Relaxed structures from a DFT study of interstitial H next to interstitial H in La2O3 (P-3m1)

They can include metastable forms and reference structures, such as a clean host or a free molecule. Learned potentials proposed many of the starting structures, and made any amorphous part.

A periodic cell (H2La48O72, charge +2), relaxed in HSE06:
122
Lattice="0 13.5758 0 11.757 -6.7879 0 0 -6.7879 -12.2783" pbc="T T T"
O 9.824 -7.973 -11.369
O 5.839 -7.902 -11.408
O 7.849 -4.559 -11.395
O 11.753 -4.571 -11.393
O 3.945 -4.514 -11.409
O 9.79 -1.194 -11.42
O 1.98 -1.118 -11.403
O 5.909 -1.117 -11.404
O 3.897 2.286 -11.389
O 7.783 2.285 -11.426
O 1.928 5.705 -11.362
La 7.769 -9.011 -10.765
La 9.541 0.984 -10.809
La 0.004 4.445 -10.762
La 5.885 -5.655 -10.736
La 9.795 -5.703 -10.73
La 2.089 -5.617 -10.681
La 7.814 -2.318 -10.742
La 0.093 -2.177 -10.686
La 3.954 -2.245 -10.723
La 1.968 1.134 -10.732
La 5.824 1.136 -10.739
La 3.886 4.548 -10.733
O 11.549 -11.434 -10.238
H 11.663 0.61 -9.556
H 10.28 -10.571 -9.546
O 3.872 -6.735 -9.278
O 0.008 -0.083 -9.265
O 7.854 0.01 -9.26
O 7.831 -6.821 -9.22
O 5.898 -3.388 -9.218
O 9.793 -3.399 -9.188
O 2.181 -3.274 -9.187
O 3.947 0.003 -9.22
O 1.941 3.408 -9.215
O 5.887 3.403 -9.199
O 9.564 -10.053 -9.119
O 11.754 -0.262 -9.114
La 3.944 -4.492 -7.677
La 7.826 -4.508 -7.688
La 11.754 -4.506 -7.683
La 1.994 -1.143 -7.684
La 5.859 -1.124 -7.66
La 3.926 2.267 -7.697
La 2.003 5.611 -7.651
La 5.915 5.653 -7.678
La 9.785 -7.883 -7.639
La 9.757 -1.169 -7.647
La 7.794 2.258 -7.638
La 0.063 9.064 -7.581
O 1.954 1.137 -7.066
O 9.827 1.147 -7.074
O 1.968 7.908 -7.051
O 11.752 -9.074 -7.047
O 5.887 -5.66 -7.038
O 9.792 -5.644 -7.035
O 7.802 -2.254 -7.008
O 3.946 -2.248 -6.975
O 5.868 1.126 -7.011
O 0 4.523 -7.021
O 3.954 4.528 -7.036
O 7.847 4.525 -6.993
O 1.949 -1.14 -5.256
O 9.78 -1.13 -5.252
O 3.913 2.269 -5.265
O 1.98 5.642 -5.25
O 9.815 -7.914 -5.224
O 3.92 -4.525 -5.239
O 7.832 -4.51 -5.24
O 11.746 -4.53 -5.225
O 5.858 -1.11 -5.188
O 7.841 2.251 -5.235
O 5.899 5.663 -5.235
O 0.019 9.026 -5.178
La 5.876 -5.654 -4.586
La 9.765 -5.654 -4.611
La 0.018 -2.275 -4.555
La 3.9 -2.27 -4.557
La 7.809 -2.241 -4.561
La 1.976 1.123 -4.633
La 9.781 1.117 -4.571
La 5.868 1.153 -4.56
La 0.003 4.545 -4.611
La 3.953 4.525 -4.576
La 7.843 4.519 -4.563
La 2.006 7.896 -4.556
O 5.88 -3.393 -3.053
O 7.857 0.014 -3.081
O 1.918 3.365 -3.057
O 5.856 3.388 -3.105
O 9.801 3.388 -3.06
O 3.897 6.783 -3.099
O 7.869 6.809 -3.055
O 1.971 10.181 -3.08
O 9.824 -3.393 -3.042
O 0.027 0.008 -3.033
O 3.82 0.062 -3.017
O 0.002 6.672 -3.019
La 11.739 -4.542 -1.792
La 7.81 -4.514 -1.579
La 5.853 -1.119 -1.562
La 7.849 2.23 -1.556
La 3.889 2.268 -1.552
La 9.798 5.627 -1.575
La 5.882 5.659 -1.555
La 0 9.019 -1.562
La 3.9 9.07 -1.552
La 9.831 -1.183 -1.521
La 1.932 -1.074 -1.516
La 1.952 5.627 -1.549
O 9.839 -5.637 -0.858
O 3.884 -2.236 -0.891
O 7.817 -2.243 -0.912
O 5.866 1.137 -0.913
O 9.807 1.086 -0.889
O 3.925 4.529 -0.915
O 7.835 4.503 -0.916
O 1.958 7.902 -0.905
O 5.858 7.925 -0.909
O 0.008 11.281 -0.905
O 1.831 1.24 -0.754
O 0.031 4.356 -0.761

A periodic cell (H2La48O72), relaxed in HSE06:
122
Lattice="0 13.5758 0 11.757 -6.7879 0 0 -6.7879 -12.2783" pbc="T T T"
O 11.754 -11.309 -11.394
O 5.875 -7.922 -11.38
O 9.794 -7.92 -11.392
O 3.92 -4.527 -11.388
O 7.831 -4.526 -11.392
O 1.959 -1.129 -11.381
O 5.878 -1.136 -11.385
O 9.799 -1.128 -11.38
O 0.002 2.266 -11.391
O 3.915 2.261 -11.385
O 7.839 2.264 -11.387
O 1.959 5.655 -11.385
La 7.839 -9.05 -10.73
La 11.753 -9.05 -10.734
La 1.955 -5.655 -10.729
La 5.878 -5.657 -10.73
La 9.796 -5.656 -10.731
La 3.919 -2.267 -10.73
La 7.838 -2.265 -10.729
La 1.957 1.132 -10.728
La 5.878 1.128 -10.724
La 9.798 1.137 -10.733
La 0 4.526 -10.728
La 3.914 4.522 -10.721
O 9.795 -10.179 -9.216
O 3.904 -6.789 -9.201
O 7.839 -6.786 -9.214
O 11.737 -6.774 -9.218
O 1.957 -3.398 -9.217
O 5.878 -3.402 -9.212
O 9.795 -3.415 -9.22
O 3.935 0.007 -9.207
O 7.834 0.001 -9.214
O 1.95 3.388 -9.205
O 5.869 3.379 -9.202
O 0.014 6.805 -9.212
La 9.794 -7.916 -7.694
La 3.922 -4.531 -7.691
La 7.836 -4.528 -7.693
La 11.747 -4.53 -7.709
La 1.959 -1.15 -7.696
La 5.876 -1.136 -7.692
La 9.779 -1.12 -7.696
La 3.926 2.241 -7.685
La 7.835 2.267 -7.691
La 11.753 2.266 -7.693
La 1.946 5.675 -7.686
La 5.876 5.655 -7.689
O 11.71 -2.235 -7.052
O 11.75 -9.049 -7.035
O 5.879 -5.66 -7.032
O 9.796 -5.656 -7.037
O 3.921 -2.269 -7.034
O 7.834 -2.268 -7.035
O 1.957 1.078 -7.049
O 5.887 1.122 -7.034
O 9.794 1.138 -7.034
O 3.932 4.532 -7.028
O 7.836 4.527 -7.034
O 1.956 7.931 -7.034
H 2.271 3.576 -6.23
H 1.646 3.212 -6.049
O 11.742 -4.532 -5.251
O 9.795 -7.915 -5.248
O 3.924 -4.526 -5.244
O 7.838 -4.527 -5.245
O 1.961 -1.143 -5.245
O 5.88 -1.138 -5.246
O 9.787 -1.122 -5.245
O 3.964 2.235 -5.227
O 7.84 2.268 -5.245
O 11.753 2.269 -5.245
O 1.96 5.71 -5.23
O 5.878 5.656 -5.243
La 11.753 -9.045 -4.589
La 5.88 -5.659 -4.586
La 9.798 -5.655 -4.591
La 3.921 -2.265 -4.587
La 7.839 -2.266 -4.588
La 11.748 -2.24 -4.595
La 1.971 1.113 -4.593
La 5.895 1.12 -4.583
La 9.798 1.137 -4.587
La 3.928 4.53 -4.57
La 7.838 4.528 -4.587
La 1.958 7.939 -4.583
O 5.879 -3.397 -3.063
O 9.805 -3.379 -3.077
O 0.013 0.001 -3.079
O 3.903 -0.016 -3.068
O 7.84 -0.001 -3.066
O 11.739 -0.006 -3.072
O 1.967 3.4 -3.074
O 5.879 3.415 -3.06
O 9.796 3.402 -3.068
O 3.937 6.775 -3.061
O 7.835 6.787 -3.065
O 1.96 10.186 -3.063
La 1.962 -1.133 -1.551
La 9.796 -1.128 -1.555
La 0.003 2.266 -1.558
La 3.917 2.262 -1.552
La 7.837 2.265 -1.55
La 1.96 5.656 -1.551
La 7.835 -4.526 -1.55
La 5.876 -1.137 -1.547
La 11.755 2.267 -1.55
La 5.878 5.656 -1.548
La 9.796 5.657 -1.549
La 3.921 9.05 -1.546
O 9.8 -5.654 -0.9
O 3.92 -2.266 -0.885
O 7.835 -2.264 -0.892
O 1.958 1.133 -0.895
O 5.875 1.128 -0.899
O 9.796 1.136 -0.895
O 0.002 4.527 -0.895
O 3.914 4.522 -0.889
O 7.843 4.526 -0.887
O 11.754 4.528 -0.891
O 1.958 7.917 -0.898
O 5.88 7.921 -0.887

A periodic cell (H2La48O72, charge -2), relaxed in HSE06:
122
Lattice="0 13.5758 0 11.757 -6.7879 0 0 -6.7879 -12.2783" pbc="T T T"
O 5.885 -7.917 -11.401
O 9.8 -7.926 -11.427
O 0 -4.519 -11.444
O 3.918 -4.528 -11.413
O 7.843 -4.523 -11.36
O 1.957 -1.138 -11.427
O 5.873 -1.129 -11.401
O 9.796 -1.131 -11.369
O 3.914 2.265 -11.361
O 7.84 2.26 -11.413
O 1.962 5.657 -11.369
O 0 2.266 -11.329
La 7.839 -9.055 -10.753
La 0 -2.258 -10.77
La 3.919 -2.267 -10.753
La 1.946 -5.653 -10.734
La 9.803 -5.679 -10.694
La 5.876 -5.65 -10.719
La 7.824 -2.257 -10.717
La 1.955 1.108 -10.695
La 5.881 1.138 -10.719
La 9.812 1.135 -10.734
La 0 4.541 -10.688
La 3.934 4.531 -10.717
O 5.83 -3.379 -9.259
O 0 -0.098 -9.284
O 5.927 3.409 -9.259
O 0.001 6.879 -9.294
O 9.804 -10.193 -9.239
O 3.957 -6.761 -9.235
O 7.859 -6.83 -9.245
O 1.954 -3.405 -9.238
O 9.769 -3.379 -9.184
O 3.898 -0.043 -9.247
O 7.801 0.027 -9.235
O 1.99 3.409 -9.184
La 9.815 -7.97 -7.707
La 3.939 -4.533 -7.702
La 1.943 -1.182 -7.707
La 5.814 -1.098 -7.706
La 7.818 2.255 -7.702
La 5.944 5.69 -7.706
La 0 9.017 -7.704
La 7.929 -4.478 -7.631
La 9.742 -1.166 -7.642
La 0 2.347 -7.562
La 3.828 2.311 -7.631
La 2.016 5.622 -7.642
O 9.815 -5.764 -7.088
O 5.897 -5.643 -7.055
O 7.723 -2.208 -7.067
O 1.942 1.024 -7.088
O 5.86 1.145 -7.056
O 9.787 1.139 -7.051
O 4.034 4.58 -7.067
O 0 4.679 -7.13
O 1.971 7.927 -7.051
O 0 -2.289 -7.025
O 3.911 -2.274 -7.025
O 7.847 4.513 -7.025
H 9.793 -3.394 -6.141
H 1.965 3.394 -6.139
O 3.911 -4.514 -5.255
O 7.847 2.274 -5.255
O 0 9.077 -5.255
O 9.787 -7.927 -5.229
O 7.723 -4.58 -5.213
O 1.971 -1.139 -5.229
O 5.898 -1.146 -5.224
O 9.816 -1.025 -5.193
O 0 2.108 -5.151
O 4.035 2.208 -5.212
O 5.86 5.642 -5.224
O 1.942 5.763 -5.193
La 0 4.441 -4.718
La 5.814 -5.69 -4.574
La 9.742 -5.622 -4.639
La 3.939 -2.256 -4.579
La 7.93 -2.311 -4.649
La 0 -2.23 -4.577
La 5.944 1.097 -4.575
La 2.016 1.166 -4.639
La 9.815 1.182 -4.574
La 3.828 4.478 -4.649
La 7.819 4.532 -4.579
La 1.942 7.97 -4.574
O 9.768 -3.409 -3.096
O 1.988 3.379 -3.095
O 5.831 -3.41 -3.02
O 0 -0.091 -2.985
O 3.956 -0.028 -3.043
O 7.861 0.042 -3.034
O 5.928 3.378 -3.018
O 9.804 3.405 -3.041
O 3.897 6.83 -3.034
O 7.801 6.761 -3.044
O 0 6.885 -2.996
O 1.954 10.193 -3.041
La 7.823 -4.532 -1.563
La 5.876 -1.139 -1.561
La 9.802 -1.109 -1.585
La 0 2.247 -1.592
La 3.934 2.256 -1.563
La 5.881 5.649 -1.561
La 1.955 5.679 -1.585
La 1.946 -1.135 -1.546
La 7.839 2.267 -1.527
La 9.812 5.653 -1.546
La 0 9.046 -1.51
La 3.919 9.054 -1.527
O 0 4.522 -0.95
O 9.795 -5.657 -0.91
O 3.918 -2.26 -0.866
O 7.843 -2.266 -0.919
O 1.962 1.131 -0.911
O 5.885 1.128 -0.879
O 9.801 1.138 -0.852
O 3.914 4.523 -0.919
O 7.84 4.528 -0.866
O 1.957 7.925 -0.853
O 5.872 7.916 -0.879
O 0 11.307 -0.835

A periodic cell (H2La48O72, charge +2), relaxed in DD-r2SCAN (22.5% exact exchange):
122
Lattice="0 13.59 0 11.7693 -6.795 0 0 -6.795 -12.2225" pbc="T T T"
O 5.849 -7.91 -11.352
O 3.951 -4.519 -11.353
O 9.803 -1.193 -11.361
O 7.793 2.288 -11.367
O 9.836 -7.982 -11.309
O 7.858 -4.563 -11.341
O 1.985 -1.119 -11.346
O 5.916 -1.119 -11.349
O -0.001 2.222 -11.339
O 3.903 2.288 -11.335
O 1.932 5.712 -11.302
La 9.552 0.985 -10.754
La 7.779 -9.02 -10.71
La 5.894 -5.662 -10.681
La 9.808 -5.704 -10.676
La 7.825 -2.321 -10.688
La 3.961 -2.247 -10.671
La 1.971 1.137 -10.677
La 5.831 1.138 -10.685
La 0.006 4.45 -10.707
La 3.895 4.55 -10.678
La 2.091 -5.619 -10.629
La 0.096 -2.181 -10.634
O 11.566 -11.443 -10.23
H 10.296 -10.582 -9.523
H 11.678 0.614 -9.533
O 7.841 -6.822 -9.176
O 3.89 -6.749 -9.223
O 5.902 -3.393 -9.176
O 9.804 -3.405 -9.153
O 0.011 -0.065 -9.214
O 3.948 0.001 -9.177
O 7.853 0.005 -9.209
O 1.948 3.408 -9.175
O 5.892 3.404 -9.162
O 9.59 -10.073 -9.081
O 2.165 -3.289 -9.147
O 11.768 -0.243 -9.077
La 7.836 -4.516 -7.657
La 11.768 -4.515 -7.656
La 1.997 -1.14 -7.654
La 3.931 2.268 -7.667
La 9.796 -7.888 -7.613
La 3.95 -4.499 -7.644
La 9.767 -1.169 -7.621
La 5.869 -1.127 -7.633
La 7.802 2.257 -7.61
La 2.009 5.618 -7.626
La 5.917 5.661 -7.649
La 0.066 9.077 -7.562
O 9.839 1.149 -7.053
O 11.764 -9.08 -7.024
O 5.894 -5.666 -7.005
O 9.803 -5.649 -7.005
O 7.814 -2.26 -6.98
O 1.959 1.139 -7.035
O 5.875 1.126 -6.982
O 0.002 4.53 -7.002
O 3.958 4.53 -7.007
O 7.857 4.527 -6.972
O 1.97 7.915 -7.025
O 3.95 -2.251 -6.95
O 9.824 -7.922 -5.198
O 3.923 -4.531 -5.208
O 7.841 -4.517 -5.209
O 11.76 -4.533 -5.197
O 1.952 -1.14 -5.23
O 5.868 -1.114 -5.161
O 9.793 -1.131 -5.228
O 3.92 2.27 -5.235
O 7.85 2.252 -5.207
O 1.983 5.65 -5.225
O 5.905 5.667 -5.206
O 0.021 9.04 -5.155
La 5.883 -5.662 -4.557
La 9.779 -5.66 -4.582
La 1.978 1.125 -4.605
La 0.004 4.55 -4.589
La 0.018 -2.274 -4.533
La 3.906 -2.271 -4.531
La 7.822 -2.245 -4.535
La 9.798 1.119 -4.549
La 5.875 1.15 -4.534
La 3.955 4.528 -4.549
La 7.852 4.523 -4.54
La 2.003 7.904 -4.533
O 7.87 0.007 -3.061
O 5.866 3.391 -3.083
O 3.904 6.787 -3.078
O 1.97 10.199 -3.061
O 5.886 -3.398 -3.038
O 9.832 -3.392 -3.032
O 0.025 0.006 -3.025
O 3.832 0.055 -3.008
O 1.928 3.373 -3.048
O 9.813 3.392 -3.048
O 0.003 6.691 -3.015
O 7.876 6.813 -3.041
La 11.752 -4.545 -1.776
La 7.819 -4.517 -1.578
La 5.861 -1.121 -1.563
La 7.858 2.234 -1.556
La 3.899 2.272 -1.552
La 9.81 5.633 -1.575
La 5.891 5.665 -1.556
La 0.002 9.031 -1.564
La 3.907 9.078 -1.552
La 9.839 -1.18 -1.52
La 1.937 -1.08 -1.515
La 1.96 5.635 -1.55
O 9.849 -5.643 -0.861
O 3.89 -2.239 -0.891
O 7.828 -2.246 -0.91
O 5.873 1.138 -0.914
O 9.819 1.088 -0.889
O 3.931 4.534 -0.912
O 7.848 4.509 -0.915
O 1.962 7.911 -0.907
O 5.868 7.933 -0.909
O 0.009 11.296 -0.904
O 1.837 1.24 -0.759
O 0.033 4.366 -0.765

A periodic cell (H2La48O72), relaxed in DD-r2SCAN (22.5% exact exchange):
122
Lattice="0 13.59 0 11.7693 -6.795 0 0 -6.795 -12.2225" pbc="T T T"
O 11.768 -11.321 -11.337
O 5.881 -7.93 -11.323
O 9.805 -7.929 -11.335
O 3.925 -4.532 -11.332
O 7.84 -4.531 -11.335
O 1.962 -1.131 -11.325
O 5.885 -1.137 -11.329
O 9.809 -1.129 -11.323
O 0.003 2.268 -11.331
O 3.92 2.263 -11.328
O 7.848 2.266 -11.331
O 1.961 5.661 -11.327
La 7.848 -9.059 -10.674
La 11.766 -9.059 -10.678
La 1.959 -5.66 -10.675
La 5.885 -5.663 -10.675
La 9.806 -5.662 -10.676
La 3.924 -2.269 -10.675
La 7.846 -2.267 -10.674
La 1.961 1.133 -10.672
La 5.886 1.13 -10.67
La 9.809 1.138 -10.677
La 0 4.531 -10.671
La 3.919 4.527 -10.666
O 9.807 -10.19 -9.173
O 3.91 -6.795 -9.159
O 7.847 -6.793 -9.171
O 11.752 -6.785 -9.174
O 1.96 -3.402 -9.174
O 5.885 -3.404 -9.169
O 9.806 -3.416 -9.176
O 3.938 0.006 -9.165
O 7.842 0.002 -9.171
O 1.956 3.393 -9.161
O 5.877 3.384 -9.161
O 0.013 6.81 -9.169
La 9.806 -7.926 -7.663
La 3.926 -4.534 -7.661
La 7.845 -4.533 -7.662
La 11.759 -4.535 -7.678
La 1.961 -1.151 -7.667
La 5.883 -1.137 -7.662
La 9.791 -1.122 -7.666
La 3.931 2.244 -7.655
La 7.844 2.268 -7.661
La 11.766 2.268 -7.662
La 1.949 5.681 -7.656
La 5.884 5.662 -7.659
O 11.763 -9.059 -7.006
O 5.886 -5.666 -7.003
O 9.807 -5.662 -7.008
O 3.926 -2.271 -7.006
O 7.843 -2.27 -7.006
O 11.724 -2.239 -7.023
O 1.96 1.081 -7.021
O 5.893 1.124 -7.006
O 9.805 1.139 -7.005
O 3.937 4.538 -7
O 7.845 4.532 -7.006
O 1.959 7.939 -7.006
H 2.27 3.577 -6.202
H 1.653 3.218 -6.02
O 9.806 -7.924 -5.219
O 3.929 -4.53 -5.216
O 7.847 -4.532 -5.217
O 11.755 -4.538 -5.222
O 1.964 -1.144 -5.216
O 5.887 -1.139 -5.217
O 9.799 -1.124 -5.216
O 3.968 2.239 -5.199
O 7.849 2.27 -5.216
O 11.766 2.271 -5.216
O 1.963 5.714 -5.201
O 5.885 5.662 -5.214
La 11.766 -9.055 -4.561
La 5.886 -5.664 -4.559
La 9.808 -5.661 -4.563
La 3.926 -2.267 -4.56
La 7.848 -2.268 -4.561
La 11.761 -2.244 -4.567
La 1.974 1.114 -4.566
La 5.901 1.122 -4.556
La 9.809 1.137 -4.56
La 7.847 4.533 -4.56
La 1.961 7.946 -4.556
La 3.933 4.535 -4.544
O 9.815 -3.384 -3.061
O 0.013 0 -3.063
O 3.91 -0.014 -3.053
O 7.85 -0.002 -3.051
O 11.754 -0.005 -3.057
O 1.967 3.402 -3.061
O 9.807 3.404 -3.053
O 7.845 6.794 -3.051
O 5.885 -3.4 -3.05
O 5.886 3.416 -3.046
O 3.94 6.785 -3.048
O 1.963 10.197 -3.048
La 9.806 -1.13 -1.552
La 0.004 2.269 -1.556
La 3.922 2.264 -1.551
La 7.845 -4.53 -1.548
La 1.964 -1.135 -1.547
La 5.883 -1.137 -1.545
La 7.846 2.267 -1.548
La 1.962 5.663 -1.55
La 5.886 5.662 -1.546
La 9.808 5.663 -1.547
La -0.001 9.064 -1.547
La 3.926 9.059 -1.544
O 9.811 -5.66 -0.899
O 3.924 -2.269 -0.885
O 7.844 -2.266 -0.891
O 1.962 1.134 -0.895
O 5.883 1.13 -0.899
O 9.807 1.137 -0.894
O 0.003 4.532 -0.894
O 3.92 4.528 -0.891
O 7.852 4.531 -0.887
O 11.767 4.532 -0.89
O 1.961 7.926 -0.897
O 5.887 7.929 -0.888

A periodic cell (H2La48O72, charge -2), relaxed in DD-r2SCAN (22.5% exact exchange):
122
Lattice="0 13.59 0 11.7693 -6.795 0 0 -6.795 -12.2225" pbc="T T T"
O 9.811 -7.93 -11.364
O 0 -4.522 -11.385
O 3.923 -4.529 -11.356
O 1.958 -1.135 -11.364
O 7.846 2.266 -11.355
O 5.892 -7.922 -11.34
O 7.852 -4.524 -11.31
O 5.877 -1.127 -11.341
O 9.805 -1.129 -11.313
O 0 2.273 -11.283
O 3.917 2.271 -11.31
O 1.965 5.666 -11.313
La 7.849 -9.061 -10.698
La 1.95 -5.656 -10.679
La 5.885 -5.651 -10.664
La 0 -2.26 -10.714
La 3.92 -2.266 -10.698
La 7.832 -2.257 -10.661
La 5.884 1.144 -10.664
La 9.819 1.139 -10.679
La 3.937 4.538 -10.661
La 9.814 -5.677 -10.639
La 1.955 1.118 -10.639
La 0 4.547 -10.631
O 9.813 -10.202 -9.198
O 3.955 -6.764 -9.191
O 7.865 -6.822 -9.199
O 1.956 -3.407 -9.198
O 5.844 -3.385 -9.213
O 9.783 -3.387 -9.153
O 0 -0.075 -9.231
O 3.904 -0.027 -9.199
O 7.814 0.03 -9.191
O 1.987 3.408 -9.152
O 5.924 3.41 -9.213
O 0 6.881 -9.243
La 9.825 -7.971 -7.676
La 3.942 -4.534 -7.67
La 1.944 -1.176 -7.676
La 5.822 -1.096 -7.675
La 7.827 2.261 -7.67
La 5.947 5.698 -7.675
La 0 9.031 -7.672
La 7.932 -4.482 -7.601
La 9.754 -1.161 -7.614
La 3.837 2.313 -7.601
La 2.015 5.634 -7.614
La -0.001 2.348 -7.533
O 9.824 -5.767 -7.056
O 1.945 1.028 -7.056
O 0 4.687 -7.109
O 5.902 -5.646 -7.024
O 0 -2.288 -6.998
O 3.914 -2.273 -6.998
O 7.731 -2.207 -7.043
O 5.867 1.149 -7.024
O 9.797 1.145 -7.02
O 7.855 4.522 -6.998
O 4.037 4.588 -7.043
O 1.972 7.94 -7.02
H 9.804 -3.394 -6.112
H 1.965 3.401 -6.11
O 9.797 -7.933 -5.202
O 7.732 -4.581 -5.18
O 3.915 -4.515 -5.224
O 1.972 -1.138 -5.202
O 5.902 -1.143 -5.199
O 9.824 -1.022 -5.166
O 4.038 2.214 -5.18
O 7.855 2.28 -5.224
O 5.867 5.652 -5.199
O 1.945 5.774 -5.167
O 0 9.089 -5.224
O 0 2.115 -5.114
La 0 4.454 -4.69
La 9.754 -5.628 -4.608
La 3.942 -2.255 -4.552
La 7.932 -2.307 -4.621
La 0 -2.23 -4.551
La 2.015 1.168 -4.608
La 3.836 4.488 -4.621
La 7.827 4.54 -4.552
La 5.822 -5.692 -4.547
La 5.947 1.103 -4.547
La 9.825 1.183 -4.547
La 1.944 7.978 -4.547
O 9.783 -3.402 -3.07
O 1.986 3.393 -3.07
O 5.845 -3.404 -3.01
O 0 -0.08 -2.98
O 3.955 -0.024 -3.031
O 7.866 0.034 -3.023
O 5.925 3.391 -3.01
O 9.813 3.414 -3.025
O 3.904 6.829 -3.023
O 7.814 6.771 -3.031
O 0 6.877 -2.992
O 1.956 10.209 -3.025
La 7.832 -4.532 -1.562
La 5.885 -1.137 -1.558
La 9.814 -1.112 -1.583
La 0 2.254 -1.592
La 3.937 2.263 -1.562
La 1.955 5.683 -1.583
La 5.884 5.658 -1.558
La 1.95 -1.132 -1.543
La 7.849 2.273 -1.525
La 9.819 5.663 -1.543
La 0 9.062 -1.509
La 3.92 9.068 -1.525
O 9.804 -5.659 -0.909
O 3.923 -2.259 -0.867
O 7.852 -2.265 -0.912
O 1.965 1.136 -0.91
O 5.892 1.133 -0.882
O 9.811 1.141 -0.858
O 0 4.528 -0.94
O 3.917 4.53 -0.913
O 7.846 4.536 -0.867
O 1.958 7.936 -0.858
O 5.877 7.928 -0.882
O 0 11.324 -0.838

A periodic cell (H2La48O72, charge +2), relaxed in r2SCAN:
122
Lattice="0 13.632 0 11.8057 -6.816 0 0 -6.816 -12.2535" pbc="T T T"
O 5.867 -7.935 -11.381
O 7.883 -4.578 -11.369
O 11.804 -4.588 -11.368
O 3.965 -4.532 -11.382
O 9.833 -1.2 -11.391
O 1.992 -1.121 -11.376
O 5.935 -1.122 -11.379
O 3.915 2.296 -11.364
O 7.814 2.296 -11.397
O 9.867 -8.006 -11.339
O 1.939 5.73 -11.332
La 9.577 0.985 -10.781
La 7.804 -9.048 -10.736
La 5.913 -5.68 -10.706
La 9.838 -5.723 -10.701
La 2.099 -5.637 -10.655
La 3.974 -2.253 -10.696
La 7.848 -2.329 -10.712
La 0.097 -2.186 -10.661
La 1.977 1.141 -10.702
La 5.848 1.141 -10.71
La 0.007 4.465 -10.733
La 3.907 4.565 -10.703
O 11.602 -11.478 -10.262
H 10.333 -10.62 -9.553
H 11.713 0.622 -9.563
O 3.903 -6.769 -9.249
O 7.866 -6.845 -9.2
O 5.921 -3.402 -9.199
O 9.834 -3.416 -9.174
O 2.176 -3.297 -9.17
O 0.011 -0.067 -9.238
O 3.961 0.001 -9.201
O 7.875 0.004 -9.232
O 1.954 3.42 -9.199
O 5.911 3.416 -9.183
O 9.623 -10.106 -9.102
O 11.804 -0.242 -9.098
La 3.962 -4.512 -7.665
La 7.861 -4.53 -7.678
La 11.804 -4.528 -7.678
La 2.003 -1.144 -7.675
La 5.887 -1.129 -7.654
La 3.943 2.276 -7.688
La 5.936 5.678 -7.671
La 9.828 -7.914 -7.634
La 9.798 -1.174 -7.642
La 7.826 2.264 -7.631
La 2.014 5.636 -7.646
La 0.064 9.103 -7.579
O 1.965 1.143 -7.054
O 9.868 1.15 -7.066
O 11.801 -9.109 -7.038
O 5.913 -5.683 -7.024
O 9.833 -5.668 -7.023
O 3.963 -2.257 -6.966
O 7.837 -2.267 -6.997
O 5.892 1.13 -7
O 0.002 4.544 -7.019
O 3.97 4.546 -7.025
O 7.883 4.541 -6.989
O 1.978 7.94 -7.04
O 9.855 -7.947 -5.21
O 3.937 -4.544 -5.221
O 7.866 -4.53 -5.222
O 11.795 -4.547 -5.214
O 1.958 -1.143 -5.242
O 5.886 -1.116 -5.174
O 9.823 -1.136 -5.24
O 3.932 2.278 -5.248
O 7.874 2.259 -5.22
O 1.989 5.667 -5.237
O 5.924 5.685 -5.221
O 0.021 9.066 -5.168
La 5.901 -5.68 -4.567
La 9.809 -5.678 -4.592
La 1.983 1.13 -4.615
La 9.826 1.121 -4.558
La 3.968 4.543 -4.559
La 0.005 4.563 -4.597
La 0.019 -2.282 -4.542
La 3.917 -2.277 -4.54
La 7.845 -2.252 -4.544
La 5.892 1.155 -4.543
La 7.876 4.537 -4.549
La 2.01 7.929 -4.542
O 7.896 0.008 -3.071
O 1.932 3.382 -3.055
O 5.884 3.402 -3.094
O 9.844 3.401 -3.055
O 3.917 6.809 -3.089
O 1.976 10.23 -3.071
O 5.905 -3.408 -3.045
O 9.863 -3.404 -3.037
O 0.026 0.008 -3.03
O 3.843 0.057 -3.014
O 0.003 6.71 -3.02
O 7.899 6.833 -3.049
La 11.787 -4.56 -1.776
La 7.842 -4.531 -1.584
La 5.879 -1.124 -1.568
La 7.883 2.24 -1.562
La 3.91 2.279 -1.558
La 9.84 5.649 -1.582
La 1.965 5.653 -1.556
La 5.91 5.683 -1.562
La 0.002 9.058 -1.569
La 3.919 9.107 -1.558
La 9.871 -1.184 -1.526
La 1.943 -1.081 -1.521
O 9.876 -5.662 -0.863
O 7.852 -2.252 -0.913
O 3.902 -2.245 -0.894
O 5.892 1.142 -0.917
O 9.849 1.092 -0.891
O 3.943 4.548 -0.917
O 7.871 4.522 -0.918
O 1.968 7.936 -0.91
O 5.884 7.958 -0.912
O 0.01 11.33 -0.907
O 1.845 1.244 -0.76
O 0.034 4.381 -0.766
